Relaxed structures from a DFT study of Mn at the Σ11 (113)[1-10] symmetric tilt grain boundary in bcc Mo

They can include metastable forms and reference structures, such as a clean host or a free molecule. Learned potentials proposed many of the starting structures, and made any amorphous part.

A periodic cell (MnMo168, net moment 2 μB), relaxed in r2SCAN with the first 24 atoms held:
169
Lattice="6.6838 7.3892 0 -6.6838 7.3892 0 0 0 27.1508" pbc="T T T"
Mo -1.114 4.393 0.204
Mo 3.342 4.393 0.204
Mo -5.57 7.175 0.159
Mo -1.114 7.175 0.159
Mo 3.342 7.175 0.159
Mo 1.114 11.782 0.204
Mo -1.114 1.754 0.411
Mo -3.342 9.143 0.411
Mo 1.114 9.143 0.411
Mo -3.342 6.43 1.465
Mo 1.114 6.43 1.465
Mo 5.57 6.43 1.465
Mo -3.342 3.718 1.669
Mo 1.114 3.717 1.669
Mo -1.114 11.107 1.669
Mo -5.57 8.432 25.178
Mo -1.114 8.432 25.178
Mo 3.342 8.432 25.178
Mo 1.114 3.627 25.896
Mo -1.114 11.016 25.896
Mo 3.342 11.016 25.896
Mo -3.342 6.364 26.037
Mo 1.114 6.364 26.037
Mo 5.57 6.364 26.037
Mo -5.571 8.529 2.273
Mo -1.115 8.53 2.271
Mo 3.341 8.529 2.273
Mo -1.115 5.73 2.74
Mo 3.341 5.73 2.743
Mo 1.112 13.119 2.744
Mo -1.116 3.086 3.081
Mo -3.344 10.478 3.077
Mo 1.113 10.479 3.077
Mo -3.343 7.812 3.642
Mo 1.114 7.812 3.642
Mo 5.569 7.81 3.644
Mo -3.344 5.066 4.134
Mo 1.114 5.067 4.134
Mo -1.115 12.455 4.136
Mo 1.115 2.429 4.557
Mo -1.114 9.822 4.553
Mo 3.341 9.818 4.557
Mo -1.114 7.119 5.049
Mo -5.572 7.116 5.056
Mo 3.343 7.116 5.057
Mo -1.115 4.431 5.525
Mo 3.342 4.432 5.534
Mo 1.111 11.821 5.535
Mo -1.115 1.763 5.985
Mo -3.345 9.159 5.974
Mo 1.114 9.16 5.974
Mo -3.343 6.465 6.459
Mo 1.116 6.465 6.459
Mo 5.57 6.461 6.467
Mo -3.345 3.77 6.946
Mo 1.117 3.77 6.945
Mo -1.114 11.164 6.952
Mo -5.57 8.481 7.419
Mo -1.114 8.497 7.394
Mo 3.342 8.481 7.419
Mo -1.114 5.785 7.88
Mo 3.349 5.782 7.91
Mo 1.107 13.171 7.91
Mo -1.113 3.102 8.35
Mo -3.34 10.507 8.371
Mo 1.113 10.506 8.371
Mo -3.344 7.844 8.804
Mo 1.115 7.844 8.805
Mo 5.57 7.822 8.834
Mo -3.353 5.114 9.306
Mo 1.125 5.113 9.306
Mo -1.114 12.504 9.344
Mo 1.127 2.477 9.787
Mo -1.113 9.889 9.782
Mo 3.33 9.865 9.787
Mo -1.114 7.18 10.142
Mo -5.586 7.133 10.223
Mo 3.359 7.133 10.224
Mo -1.113 4.405 10.7
Mo 3.347 4.448 10.886
Mo 1.112 11.836 10.886
Mo -1.113 1.807 11.178
Mo -3.347 9.207 11.173
Mo 1.12 9.207 11.174
Mo -3.405 6.424 11.509
Mo 1.176 6.422 11.51
Mo 5.571 6.39 11.59
Mo -3.351 3.832 12.323
Mo 1.124 3.831 12.324
Mo -1.113 11.225 12.324
Mo -1.114 8.554 12.448
Mn -1.115 5.953 12.541
Mo -5.555 8.464 12.462
Mo 3.329 8.463 12.462
Mo -3.296 7.56 13.717
Mo 1.073 7.562 13.717
Mo 5.572 7.664 13.726
Mo -1.114 3.037 13.814
Mo -3.355 10.386 13.795
Mo 1.128 10.384 13.795
Mo 3.336 5.643 14.07
Mo 1.121 13.033 14.065
Mo -1.113 5.539 14.702
Mo -5.555 8.326 15.043
Mo 3.332 8.326 15.043
Mo -1.111 8.307 15.066
Mo 1.144 3.615 15.301
Mo -1.113 11.019 15.25
Mo 3.313 11.005 15.3
Mo 5.571 6.236 15.834
Mo -3.383 6.247 15.931
Mo 1.156 6.247 15.932
Mo -3.331 9.015 16.35
Mo 1.106 9.016 16.349
Mo -1.113 1.634 16.356
Mo 3.361 4.274 16.692
Mo 1.098 11.664 16.692
Mo -1.113 4.241 16.84
Mo -5.581 6.96 17.259
Mo 3.355 6.96 17.258
Mo -1.113 6.988 17.353
Mo 1.13 2.296 17.758
Mo -1.112 9.697 17.751
Mo 3.33 9.685 17.758
Mo -3.358 4.951 18.208
Mo 1.13 4.95 18.208
Mo -1.113 12.343 18.163
Mo 5.57 7.647 18.666
Mo -3.344 7.661 18.695
Mo 1.118 7.661 18.696
Mo -1.113 2.943 19.179
Mo -3.336 10.345 19.152
Mo 1.111 10.345 19.152
Mo -1.113 5.629 19.637
Mo 3.35 5.627 19.602
Mo 1.107 13.016 19.602
Mo -5.569 8.32 20.092
Mo -1.113 8.336 20.116
Mo 3.342 8.319 20.092
Mo 1.121 3.624 20.579
Mo -1.113 11.018 20.566
Mo 3.337 11.013 20.578
Mo 5.57 6.308 21.043
Mo -3.344 6.312 21.055
Mo 1.116 6.312 21.055
Mo -1.113 1.622 21.525
Mo -3.341 9.018 21.535
Mo 1.115 9.018 21.535
Mo -1.114 4.292 22.001
Mo 3.344 4.294 21.989
Mo 1.112 11.683 21.989
Mo -5.571 6.971 22.445
Mo 3.344 6.971 22.445
Mo -1.113 6.971 22.454
Mo 1.116 2.304 22.952
Mo -1.114 9.698 22.958
Mo 3.342 9.693 22.952
Mo -3.345 4.929 23.402
Mo 1.116 4.93 23.402
Mo -1.114 12.319 23.396
Mo -3.342 7.69 23.843
Mo 1.115 7.691 23.842
Mo 5.57 7.688 23.841
Mo -1.114 2.968 24.478
Mo -3.342 10.359 24.483
Mo 1.114 10.359 24.483
Mo -1.113 5.618 24.781
Mo 3.344 5.617 24.777
Mo 1.114 13.006 24.777

A periodic cell (MnMo167, net moment 3.6 μB), relaxed in r2SCAN with the first 24 atoms held:
168
Lattice="6.6838 7.3892 0 -6.6838 7.3892 0 0 0 27.1508" pbc="T T T"
Mo -1.114 4.393 0.204
Mo 3.342 4.393 0.204
Mo -5.57 7.175 0.159
Mo -1.114 7.175 0.159
Mo 3.342 7.175 0.159
Mo 1.114 11.782 0.204
Mo -1.114 1.754 0.411
Mo -3.342 9.143 0.411
Mo 1.114 9.143 0.411
Mo -3.342 6.43 1.465
Mo 1.114 6.43 1.465
Mo 5.57 6.43 1.465
Mo -3.342 3.718 1.669
Mo 1.114 3.717 1.669
Mo -1.114 11.107 1.669
Mo -5.57 8.432 25.178
Mo -1.114 8.432 25.178
Mo 3.342 8.432 25.178
Mo 1.114 3.627 25.896
Mo -1.114 11.016 25.896
Mo 3.342 11.016 25.896
Mo -3.342 6.364 26.037
Mo 1.114 6.364 26.037
Mo 5.57 6.364 26.037
Mo -5.57 8.522 2.285
Mo -1.114 8.522 2.285
Mo 3.342 8.521 2.285
Mo -1.115 5.723 2.753
Mo 3.341 5.723 2.752
Mo 1.113 13.112 2.753
Mo -1.115 3.082 3.087
Mo -3.343 10.471 3.088
Mo 1.113 10.471 3.088
Mo -3.342 7.8 3.657
Mo 1.114 7.8 3.658
Mo 5.57 7.8 3.658
Mo -3.343 5.056 4.149
Mo 1.113 5.056 4.148
Mo -1.114 12.445 4.148
Mo 1.115 2.417 4.574
Mo -1.113 9.806 4.574
Mo 3.343 9.806 4.573
Mo -5.57 7.102 5.075
Mo -1.114 7.102 5.073
Mo 3.342 7.102 5.075
Mo -1.114 4.417 5.551
Mo 3.342 4.417 5.55
Mo 1.114 11.806 5.551
Mo -1.113 1.752 5.996
Mo -3.342 9.141 5.998
Mo 1.114 9.14 5.998
Mo -3.341 6.446 6.486
Mo 1.116 6.446 6.486
Mo 5.571 6.444 6.484
Mo -3.341 3.754 6.971
Mo 1.115 3.754 6.972
Mo -1.113 11.143 6.97
Mo -5.57 8.461 7.447
Mo -1.113 8.459 7.449
Mo 3.344 8.461 7.447
Mo -1.113 5.761 7.931
Mo 3.343 5.759 7.933
Mo 1.115 13.148 7.933
Mo -1.112 3.097 8.391
Mo -3.339 10.482 8.39
Mo 1.115 10.482 8.39
Mo -3.34 7.807 8.846
Mo 1.114 7.807 8.847
Mo 5.571 7.808 8.844
Mo -3.343 5.088 9.359
Mo 1.118 5.088 9.359
Mo -1.113 12.479 9.36
Mo 1.121 2.462 9.807
Mo -1.112 9.848 9.804
Mo 3.339 9.852 9.806
Mo -5.563 7.096 10.252
Mo -1.113 7.086 10.258
Mo 3.338 7.096 10.251
Mo -1.112 4.421 10.876
Mo 3.35 4.427 10.891
Mo 1.111 11.816 10.89
Mo -1.112 1.772 11.182
Mo -3.337 9.174 11.184
Mo 1.114 9.174 11.185
Mo -3.359 6.37 11.598
Mo 1.133 6.37 11.599
Mo 5.572 6.365 11.594
Mo -3.333 3.774 12.317
Mo 1.109 3.774 12.317
Mo -1.113 11.166 12.323
Mo -5.566 8.424 12.458
Mo -1.112 8.434 12.464
Mo 3.342 8.424 12.458
Mo -3.353 7.645 13.746
Mo 1.131 7.646 13.746
Mo 5.572 7.607 13.735
Mo -1.113 2.912 13.765
Mn -1.111 5.658 13.761
Mo -3.335 10.406 13.77
Mo 1.109 10.406 13.77
Mo 3.333 5.634 13.941
Mo 1.124 13.023 13.938
Mo -5.566 8.387 15.042
Mo 3.345 8.387 15.042
Mo -1.11 8.381 15.052
Mo -3.322 3.713 15.224
Mo 1.097 3.714 15.225
Mo -1.112 11.091 15.234
Mo -3.349 6.308 15.893
Mo 1.124 6.308 15.893
Mo 5.572 6.301 15.877
Mo -1.111 1.694 16.337
Mo -3.341 9.103 16.333
Mo 1.117 9.103 16.334
Mo 3.347 4.347 16.652
Mo -1.112 4.353 16.655
Mo 1.114 11.737 16.652
Mo -5.56 7.016 17.235
Mo 3.335 7.015 17.235
Mo -1.112 7.014 17.251
Mo 1.117 2.377 17.718
Mo -1.111 9.761 17.727
Mo 3.344 9.766 17.719
Mo -1.113 12.402 18.15
Mo -3.343 5.009 18.156
Mo 1.117 5.01 18.156
Mo -3.343 7.72 18.664
Mo 1.119 7.721 18.665
Mo 5.572 7.718 18.661
Mo -1.112 3.012 19.128
Mo -3.34 10.399 19.131
Mo 1.115 10.4 19.131
Mo -1.112 5.675 19.583
Mo 3.344 5.672 19.576
Mo 1.115 13.062 19.576
Mo -5.572 8.369 20.061
Mo -1.113 8.37 20.066
Mo 3.346 8.369 20.061
Mo 1.115 3.668 20.549
Mo -1.112 11.058 20.549
Mo 3.344 11.057 20.549
Mo -3.343 6.352 21.027
Mo 1.116 6.352 21.028
Mo 5.571 6.351 21.027
Mo -1.112 1.664 21.519
Mo -3.34 9.053 21.518
Mo 1.116 9.053 21.518
Mo -1.113 4.325 21.968
Mo 3.342 4.326 21.969
Mo 1.114 11.715 21.969
Mo -5.569 6.999 22.427
Mo -1.113 6.999 22.43
Mo 3.343 7 22.427
Mo 1.115 2.326 22.938
Mo -1.113 9.716 22.94
Mo 3.343 9.716 22.938
Mo -3.343 4.95 23.385
Mo 1.115 4.951 23.384
Mo -1.115 12.341 23.384
Mo -3.342 7.706 23.834
Mo 1.114 7.707 23.834
Mo 5.57 7.707 23.833
Mo -1.114 2.985 24.473
Mo -3.342 10.373 24.473
Mo 1.113 10.373 24.473
Mo -1.113 5.628 24.766
Mo 3.343 5.628 24.767
Mo 1.115 13.018 24.767

A slab (MnMo167, net moment 3.2 μB), relaxed in r2SCAN with the first 24 atoms held:
168
Lattice="6.6838 7.3892 0 -6.6838 7.3892 0 0 0 38.97" pbc="T T F"
Mo -5.569 8.437 18.043
Mo -1.113 8.437 18.043
Mo 3.343 8.437 18.043
Mo 1.115 3.625 18.766
Mo -1.113 11.015 18.766
Mo 3.343 11.015 18.766
Mo -3.341 6.361 18.899
Mo 1.115 6.361 18.899
Mo 5.571 6.361 18.899
Mo -1.113 4.411 20.211
Mo 3.343 4.411 20.211
Mo -5.569 7.198 20.186
Mo -1.113 7.197 20.186
Mo 3.343 7.198 20.186
Mo 1.115 11.8 20.211
Mo -1.113 1.77 20.384
Mo -3.341 9.159 20.384
Mo 1.115 9.159 20.384
Mo -3.341 6.44 21.475
Mo 1.115 6.44 21.475
Mo 5.571 6.44 21.475
Mo -3.341 3.725 21.682
Mo 1.115 3.724 21.682
Mo -1.113 11.114 21.682
Mn -3.343 7.627 6.358
Mo 1.124 7.74 6.509
Mo 5.557 7.738 6.508
Mo -1.123 2.905 6.936
Mo 1.12 10.294 6.935
Mo -3.346 10.382 6.952
Mo -1.161 5.642 7.373
Mo 3.341 5.587 7.363
Mo 1.161 13.028 7.375
Mo -5.62 8.323 7.725
Mo -1.066 8.324 7.725
Mo 3.342 8.337 7.703
Mo 1.117 3.633 8.166
Mo -1.116 11.022 8.166
Mo 3.342 10.984 8.165
Mo 1.116 6.342 8.603
Mo 5.567 6.342 8.602
Mo -3.342 6.309 8.659
Mo -3.341 9.055 9.09
Mo -1.107 1.684 9.16
Mo 1.109 9.074 9.16
Mo -1.1 4.363 9.606
Mo 3.343 4.371 9.622
Mo 1.102 11.752 9.606
Mo -5.57 7.044 10.103
Mo -1.112 7.044 10.103
Mo 3.342 7.037 10.103
Mo 1.121 2.323 10.553
Mo -1.12 9.713 10.553
Mo 3.343 9.715 10.561
Mo -3.341 5 11.024
Mo 1.115 4.999 11.038
Mo -1.114 12.388 11.038
Mo -3.342 7.685 11.511
Mo 1.108 7.68 11.515
Mo 5.576 7.679 11.515
Mo -1.117 2.983 12.003
Mo -3.341 10.366 11.992
Mo 1.118 10.372 12.003
Mo -1.118 5.665 12.463
Mo 3.342 5.666 12.469
Mo 1.118 13.054 12.462
Mo -5.572 8.36 12.945
Mo -1.111 8.36 12.944
Mo 3.343 8.354 12.945
Mo 1.115 3.65 13.401
Mo -1.114 11.04 13.401
Mo 3.342 11.038 13.415
Mo -3.341 6.338 13.875
Mo 1.115 6.342 13.882
Mo 5.571 6.341 13.882
Mo -1.112 1.649 14.371
Mo -3.341 9.039 14.367
Mo 1.113 9.038 14.37
Mo -1.113 4.319 14.839
Mo 3.342 4.319 14.837
Mo 1.114 11.709 14.838
Mo -5.568 6.997 15.294
Mo -1.113 6.997 15.294
Mo 3.343 6.999 15.296
Mo 1.117 2.323 15.81
Mo -1.114 9.713 15.81
Mo 3.343 9.713 15.808
Mo -3.341 4.944 16.25
Mo 1.115 4.942 16.245
Mo -1.115 12.331 16.245
Mo -3.341 7.696 16.691
Mo 1.114 7.698 16.694
Mo 5.571 7.697 16.694
Mo -1.114 2.978 17.334
Mo -3.342 10.367 17.334
Mo 1.114 10.368 17.334
Mo -1.113 5.626 17.64
Mo 3.343 5.626 17.64
Mo 1.115 13.015 17.641
Mo -5.568 8.527 22.313
Mo -1.112 8.527 22.312
Mo 3.344 8.527 22.312
Mo -1.113 5.727 22.773
Mo 3.342 5.727 22.774
Mo 1.114 13.116 22.773
Mo -1.113 3.087 23.093
Mo -3.341 10.477 23.093
Mo 1.115 10.477 23.093
Mo -3.341 7.812 23.676
Mo 1.115 7.812 23.676
Mo 5.571 7.812 23.676
Mo -3.341 5.069 24.159
Mo 1.115 5.069 24.159
Mo -1.113 12.458 24.159
Mo 1.116 2.427 24.593
Mo -1.112 9.816 24.593
Mo 3.344 9.816 24.593
Mo -5.568 7.113 25.1
Mo -1.112 7.113 25.1
Mo 3.344 7.113 25.1
Mo -1.113 4.42 25.574
Mo 3.342 4.42 25.574
Mo 1.114 11.809 25.574
Mo -1.112 1.758 26.015
Mo -3.34 9.147 26.015
Mo 1.116 9.147 26.015
Mo -3.34 6.449 26.492
Mo 1.115 6.45 26.493
Mo 5.571 6.449 26.492
Mo -3.34 3.765 26.972
Mo 1.116 3.765 26.972
Mo -1.112 11.155 26.972
Mo -5.568 8.459 27.46
Mo -1.112 8.459 27.459
Mo 3.344 8.459 27.46
Mo -1.112 5.78 27.945
Mo 3.344 5.779 27.945
Mo 1.116 13.169 27.945
Mo -1.112 3.105 28.415
Mo -3.34 10.494 28.415
Mo 1.116 10.494 28.415
Mo -3.34 7.828 28.868
Mo 1.116 7.828 28.868
Mo 5.572 7.828 28.868
Mo -3.34 5.155 29.365
Mo 1.116 5.155 29.365
Mo -1.112 12.545 29.365
Mo 1.116 2.473 29.816
Mo -1.112 9.862 29.816
Mo 3.344 9.862 29.816
Mo -5.569 7.131 30.364
Mo -1.113 7.131 30.364
Mo 3.343 7.131 30.364
Mo -1.113 4.404 30.817
Mo 3.343 4.404 30.817
Mo 1.115 11.793 30.817
Mo -1.113 1.718 31.27
Mo -3.341 9.108 31.27
Mo 1.115 9.108 31.27
Mo -3.341 6.388 31.605
Mo 1.115 6.388 31.605
Mo 5.571 6.388 31.605
Mo 1.114 3.686 32.036
Mo -1.114 11.075 32.036
Mo 3.342 11.076 32.036
Mo -5.57 8.512 32.46
Mo -1.114 8.512 32.46
Mo 3.342 8.512 32.46

A slab (MnMo167, net moment 3.7 μB), relaxed in r2SCAN with the first 24 atoms held:
168
Lattice="6.6838 7.3892 0 -6.6838 7.3892 0 0 0 38.97" pbc="T T F"
Mo -5.569 8.437 18.043
Mo -1.113 8.437 18.043
Mo 3.343 8.437 18.043
Mo 1.115 3.625 18.766
Mo -1.113 11.015 18.766
Mo 3.343 11.015 18.766
Mo -3.341 6.361 18.899
Mo 1.115 6.361 18.899
Mo 5.571 6.361 18.899
Mo -1.113 4.411 20.211
Mo 3.343 4.411 20.211
Mo -5.569 7.198 20.186
Mo -1.113 7.197 20.186
Mo 3.343 7.198 20.186
Mo 1.115 11.8 20.211
Mo -1.113 1.77 20.384
Mo -3.341 9.159 20.384
Mo 1.115 9.159 20.384
Mo -3.341 6.44 21.475
Mo 1.115 6.44 21.475
Mo 5.571 6.44 21.475
Mo -3.341 3.725 21.682
Mo 1.115 3.724 21.682
Mo -1.113 11.114 21.682
Mo -3.31 7.706 6.535
Mo 1.074 7.706 6.535
Mo 5.566 7.704 6.512
Mo -1.117 2.789 6.921
Mo -3.353 10.324 6.944
Mo 1.116 10.326 6.946
Mn -1.117 5.618 7.163
Mo 3.337 5.601 7.375
Mo 1.113 12.991 7.375
Mo -5.553 8.324 7.697
Mo 3.319 8.324 7.697
Mo -1.118 8.37 7.721
Mo 1.075 3.633 8.158
Mo -1.117 11.03 8.157
Mo 3.376 11.024 8.156
Mo -3.354 6.371 8.626
Mo 1.121 6.371 8.624
Mo 5.568 6.363 8.63
Mo -1.115 1.668 9.158
Mo -3.346 9.096 9.154
Mo 1.115 9.097 9.154
Mo -1.115 4.37 9.621
Mo 3.337 4.374 9.609
Mo 1.116 11.763 9.61
Mo -5.561 7.046 10.102
Mo -1.116 7.022 10.069
Mo 3.329 7.047 10.101
Mo 1.117 2.33 10.547
Mo 3.336 9.719 10.547
Mo -1.116 9.724 10.56
Mo -3.339 5.004 11.038
Mo 1.107 5.005 11.038
Mo -1.116 12.394 11.034
Mo -3.341 7.686 11.519
Mo 1.109 7.686 11.519
Mo 5.568 7.692 11.528
Mo -1.115 2.991 11.992
Mo -3.345 10.378 12.011
Mo 1.113 10.378 12.011
Mo -1.115 5.674 12.471
Mo 3.335 5.667 12.464
Mo 1.118 13.056 12.464
Mo -5.575 8.365 12.94
Mo -1.115 8.357 12.933
Mo 3.345 8.365 12.94
Mo 1.11 3.655 13.396
Mo -1.115 11.048 13.405
Mo 3.344 11.044 13.396
Mo -3.343 6.348 13.881
Mo 1.113 6.348 13.882
Mo 5.57 6.344 13.878
Mo -1.115 1.658 14.382
Mo -3.342 9.047 14.371
Mo 1.113 9.047 14.371
Mo -1.115 4.322 14.833
Mo 3.341 4.325 14.842
Mo 1.113 11.715 14.842
Mo -5.57 7.001 15.294
Mo -1.115 7.005 15.296
Mo 3.341 7.001 15.293
Mo 1.114 2.326 15.809
Mo -1.114 9.714 15.808
Mo 3.342 9.714 15.809
Mo -3.342 4.944 16.244
Mo 1.113 4.944 16.244
Mo -1.115 12.335 16.246
Mo -3.342 7.7 16.696
Mo 1.113 7.701 16.696
Mo 5.57 7.697 16.691
Mo -1.115 2.982 17.342
Mo -3.342 10.37 17.335
Mo 1.112 10.37 17.334
Mo -1.113 5.627 17.638
Mo 3.342 5.628 17.642
Mo 1.115 13.018 17.643
Mo -5.568 8.526 22.313
Mo -1.112 8.526 22.312
Mo 3.343 8.526 22.313
Mo -1.114 5.726 22.773
Mo 3.342 5.726 22.773
Mo 1.114 13.115 22.773
Mo -1.113 3.086 23.093
Mo -3.341 10.476 23.093
Mo 1.115 10.476 23.093
Mo -3.341 7.81 23.676
Mo 1.115 7.811 23.676
Mo 5.571 7.811 23.677
Mo -3.341 5.067 24.159
Mo 1.115 5.067 24.159
Mo -1.113 12.457 24.159
Mo 1.116 2.425 24.593
Mo -1.112 9.815 24.593
Mo 3.344 9.815 24.593
Mo -5.568 7.111 25.101
Mo -1.113 7.111 25.1
Mo 3.343 7.111 25.1
Mo -1.114 4.418 25.574
Mo 3.342 4.418 25.574
Mo 1.114 11.807 25.574
Mo -1.112 1.756 26.015
Mo -3.34 9.145 26.015
Mo 1.115 9.145 26.015
Mo -3.341 6.447 26.492
Mo 1.115 6.447 26.492
Mo 5.571 6.447 26.493
Mo -3.341 3.763 26.972
Mo 1.115 3.763 26.972
Mo -1.113 11.153 26.972
Mo -5.569 8.456 27.46
Mo -1.113 8.456 27.459
Mo 3.343 8.456 27.46
Mo -1.113 5.777 27.945
Mo 3.343 5.777 27.945
Mo 1.115 13.166 27.945
Mo -1.113 3.102 28.415
Mo -3.341 10.491 28.414
Mo 1.115 10.492 28.414
Mo -3.34 7.825 28.868
Mo 1.116 7.825 28.868
Mo 5.572 7.825 28.868
Mo -3.341 5.152 29.364
Mo 1.115 5.152 29.364
Mo -1.113 12.542 29.364
Mo 1.115 2.47 29.816
Mo -1.113 9.86 29.816
Mo 3.343 9.86 29.816
Mo -5.57 7.128 30.364
Mo -1.114 7.128 30.364
Mo 3.342 7.128 30.364
Mo -1.114 4.401 30.817
Mo 3.342 4.4 30.817
Mo 1.114 11.79 30.817
Mo -1.114 1.715 31.27
Mo -3.342 9.105 31.27
Mo 1.114 9.105 31.27
Mo -3.341 6.384 31.605
Mo 1.115 6.384 31.605
Mo 5.57 6.384 31.605
Mo 1.114 3.683 32.036
Mo -1.114 11.072 32.036
Mo 3.341 11.072 32.036
Mo -5.571 8.509 32.46
Mo -1.115 8.509 32.459
Mo 3.341 8.509 32.459

A slab (MnMo167, net moment 3.6 μB), relaxed in r2SCAN with the first 24 atoms held:
168
Lattice="6.6838 7.3892 0 -6.6838 7.3892 0 0 0 38.97" pbc="T T F"
Mo -5.569 8.437 18.043
Mo -1.113 8.437 18.043
Mo 3.343 8.437 18.043
Mo 1.115 3.625 18.766
Mo -1.113 11.015 18.766
Mo 3.343 11.015 18.766
Mo -3.341 6.361 18.899
Mo 1.115 6.361 18.899
Mo 5.571 6.361 18.899
Mo -1.113 4.411 20.211
Mo 3.343 4.411 20.211
Mo -5.569 7.198 20.186
Mo -1.113 7.197 20.186
Mo 3.343 7.198 20.186
Mo 1.115 11.8 20.211
Mo -1.113 1.77 20.384
Mo -3.341 9.159 20.384
Mo 1.115 9.159 20.384
Mo -3.341 6.44 21.475
Mo 1.115 6.44 21.475
Mo 5.571 6.44 21.475
Mo -3.341 3.725 21.682
Mo 1.115 3.724 21.682
Mo -1.113 11.114 21.682
Mo 1.084 7.734 6.513
Mo 5.597 7.733 6.514
Mo -3.343 7.429 6.553
Mn -3.345 10.263 6.82
Mo -1.105 2.926 6.939
Mo 1.101 10.312 6.938
Mo -1.094 5.646 7.344
Mo 1.09 13.034 7.345
Mo 3.34 5.678 7.376
Mo -5.525 8.324 7.713
Mo -1.161 8.324 7.713
Mo 3.341 8.333 7.684
Mo 1.069 3.646 8.181
Mo -1.071 11.034 8.182
Mo 3.342 11.016 8.155
Mo 1.128 6.365 8.605
Mo 5.554 6.364 8.605
Mo -3.343 6.313 8.669
Mo -1.114 1.692 9.148
Mo 1.114 9.081 9.148
Mo -3.342 9.042 9.183
Mo 3.341 4.343 9.561
Mo -1.099 4.365 9.613
Mo 1.101 11.755 9.611
Mo -5.586 7.035 10.102
Mo -1.099 7.035 10.102
Mo 3.342 7.05 10.106
Mo 1.121 2.322 10.548
Mo -1.121 9.712 10.548
Mo 3.342 9.715 10.546
Mo 1.12 4.999 11.038
Mo -1.12 12.388 11.038
Mo -3.342 4.993 11.06
Mo -3.342 7.686 11.51
Mo 1.115 7.683 11.516
Mo 5.568 7.683 11.516
Mo -1.105 2.98 12.003
Mo -3.342 10.38 12.005
Mo 1.106 10.37 12.004
Mo -1.118 5.665 12.464
Mo 3.342 5.661 12.451
Mo 1.117 13.054 12.464
Mo -5.565 8.36 12.94
Mo -1.118 8.36 12.94
Mo 3.343 8.363 12.947
Mo 1.114 3.652 13.399
Mo -1.113 11.042 13.399
Mo 3.342 11.037 13.399
Mo -3.341 6.342 13.9
Mo 1.116 6.345 13.881
Mo 5.569 6.344 13.882
Mo -1.113 1.652 14.37
Mo -3.342 9.04 14.363
Mo 1.115 9.042 14.37
Mo -1.111 4.319 14.841
Mo 3.342 4.323 14.842
Mo 1.111 11.708 14.841
Mo -5.57 6.999 15.294
Mo -1.113 6.999 15.294
Mo 3.342 6.997 15.29
Mo 1.115 2.322 15.811
Mo -1.113 9.712 15.811
Mo 3.343 9.712 15.814
Mo -3.342 4.944 16.24
Mo 1.115 4.944 16.244
Mo -1.115 12.333 16.243
Mo -3.342 7.702 16.703
Mo 1.115 7.697 16.696
Mo 5.569 7.697 16.696
Mo -1.113 2.98 17.334
Mo -3.342 10.369 17.331
Mo 1.113 10.369 17.333
Mo -1.113 5.626 17.642
Mo 3.343 5.627 17.643
Mo 1.115 13.015 17.643
Mo -5.568 8.526 22.312
Mo -1.112 8.527 22.312
Mo 3.344 8.526 22.312
Mo -1.114 5.727 22.774
Mo 3.342 5.727 22.774
Mo 1.114 13.116 22.774
Mo -1.113 3.087 23.093
Mo -3.341 10.476 23.093
Mo 1.115 10.476 23.093
Mo -3.341 7.811 23.675
Mo 1.115 7.811 23.676
Mo 5.571 7.811 23.676
Mo -3.341 5.068 24.159
Mo 1.115 5.068 24.159
Mo -1.113 12.458 24.159
Mo 1.116 2.426 24.593
Mo -1.112 9.815 24.593
Mo 3.344 9.815 24.593
Mo -5.568 7.112 25.101
Mo -1.113 7.112 25.1
Mo 3.343 7.112 25.101
Mo -1.114 4.419 25.574
Mo 3.342 4.419 25.574
Mo 1.114 11.808 25.574
Mo -1.112 1.757 26.015
Mo -3.34 9.146 26.015
Mo 1.115 9.146 26.015
Mo -3.341 6.449 26.492
Mo 1.115 6.449 26.493
Mo 5.571 6.448 26.493
Mo -3.341 3.764 26.972
Mo 1.115 3.765 26.972
Mo -1.113 11.154 26.972
Mo -5.569 8.457 27.46
Mo -1.113 8.457 27.46
Mo 3.343 8.457 27.46
Mo -1.113 5.778 27.945
Mo 3.343 5.778 27.945
Mo 1.115 13.168 27.945
Mo -1.113 3.104 28.414
Mo -3.34 10.493 28.414
Mo 1.115 10.493 28.414
Mo -3.34 7.827 28.869
Mo 1.116 7.827 28.869
Mo 5.572 7.827 28.869
Mo -3.341 5.154 29.365
Mo 1.115 5.154 29.365
Mo -1.113 12.543 29.365
Mo 1.115 2.472 29.816
Mo -1.113 9.861 29.816
Mo 3.343 9.861 29.816
Mo -5.57 7.13 30.364
Mo -1.114 7.13 30.364
Mo 3.342 7.13 30.364
Mo -1.114 4.402 30.817
Mo 3.342 4.402 30.817
Mo 1.114 11.791 30.817
Mo -1.114 1.717 31.27
Mo -3.341 9.106 31.27
Mo 1.114 9.106 31.27
Mo -3.341 6.387 31.606
Mo 1.115 6.387 31.605
Mo 5.57 6.387 31.605
Mo 1.113 3.684 32.036
Mo -1.114 11.073 32.036
Mo 3.341 11.074 32.036
Mo -5.57 8.51 32.46
Mo -1.114 8.51 32.46
Mo 3.341 8.51 32.46
